Relaxed structures: P63/mmc Ru(0001) on R3m InGaZnO4(11-20)

16 cells of Ru(0001) on 2 of InGaZnO4(11-20), with [10-10] along [2-201]; the film is strained by +0.4% and −3.0% in the plane and +0.8% along its normal. The learned potential PET-MAD placed the film on the substrate, for up to three pairs of terminations. DFT then relaxed up to 6 Å on each side of the interface, with the rest of the substrate held and the rest of the film rigid, and the same atoms of each slab alone.

The strained slab of P63/mmc Ru(0001) alone (Ru96), relaxed in r2SCAN+rVV10:
96
Lattice="-3.822 8.5737 0 -11.4659 0 0 0 0 24" pbc="T T F"
Ru -3.766 0.298 6.691
Ru -8.304 0.834 6.691
Ru -1.377 1.37 6.691
Ru -5.916 1.905 6.691
Ru -10.454 2.441 6.691
Ru -3.527 2.977 6.691
Ru -8.065 3.513 6.691
Ru -12.604 4.049 6.691
Ru -5.677 4.585 6.691
Ru -10.215 5.121 6.691
Ru -3.288 5.657 6.691
Ru -7.827 6.192 6.691
Ru -12.365 6.728 6.691
Ru -5.438 7.264 6.691
Ru -9.976 7.8 6.691
Ru -14.515 8.336 6.691
Ru -5.289 0.494 8.756
Ru -9.828 1.03 8.756
Ru -2.9 1.566 8.756
Ru -7.439 2.102 8.756
Ru -11.977 2.638 8.756
Ru -5.05 3.174 8.756
Ru -9.589 3.709 8.756
Ru -2.661 4.245 8.756
Ru -7.2 4.781 8.756
Ru -11.738 5.317 8.756
Ru -4.811 5.853 8.756
Ru -9.35 6.389 8.756
Ru -13.888 6.925 8.756
Ru -6.961 7.46 8.756
Ru -11.5 7.996 8.756
Ru -4.572 8.532 8.756
Ru -3.776 0.299 10.896
Ru -8.315 0.835 10.896
Ru -1.388 1.371 10.896
Ru -5.926 1.907 10.896
Ru -10.465 2.443 10.896
Ru -3.538 2.979 10.896
Ru -8.076 3.515 10.896
Ru -12.615 4.051 10.896
Ru -5.687 4.586 10.896
Ru -10.226 5.122 10.896
Ru -3.299 5.658 10.896
Ru -7.837 6.194 10.896
Ru -12.376 6.73 10.896
Ru -5.448 7.266 10.896
Ru -9.987 7.801 10.896
Ru -14.526 8.337 10.896
Ru -5.296 0.49 13.066
Ru -9.835 1.026 13.066
Ru -2.908 1.562 13.066
Ru -7.446 2.098 13.066
Ru -11.985 2.633 13.066
Ru -5.057 3.169 13.066
Ru -9.596 3.705 13.066
Ru -2.669 4.241 13.066
Ru -7.207 4.777 13.066
Ru -11.746 5.313 13.066
Ru -4.819 5.848 13.066
Ru -9.357 6.384 13.066
Ru -13.896 6.92 13.066
Ru -6.968 7.456 13.066
Ru -11.507 7.992 13.066
Ru -4.58 8.528 13.066
Ru -3.779 0.301 15.227
Ru -8.317 0.837 15.227
Ru -1.39 1.372 15.227
Ru -5.928 1.908 15.227
Ru -10.467 2.444 15.227
Ru -3.54 2.98 15.227
Ru -8.078 3.516 15.227
Ru -12.617 4.052 15.227
Ru -5.689 4.588 15.227
Ru -10.228 5.123 15.227
Ru -3.301 5.659 15.227
Ru -7.839 6.195 15.227
Ru -12.378 6.731 15.227
Ru -5.451 7.267 15.227
Ru -9.989 7.803 15.227
Ru -14.528 8.338 15.227
Ru -5.301 0.501 17.298
Ru -9.84 1.037 17.298
Ru -2.912 1.573 17.298
Ru -7.451 2.109 17.298
Ru -11.99 2.645 17.298
Ru -5.062 3.18 17.298
Ru -9.601 3.716 17.298
Ru -2.673 4.252 17.298
Ru -7.212 4.788 17.298
Ru -11.751 5.324 17.298
Ru -4.823 5.86 17.298
Ru -9.362 6.396 17.298
Ru -13.901 6.931 17.298
Ru -6.973 7.467 17.298
Ru -11.512 8.003 17.298
Ru -4.584 8.539 17.298
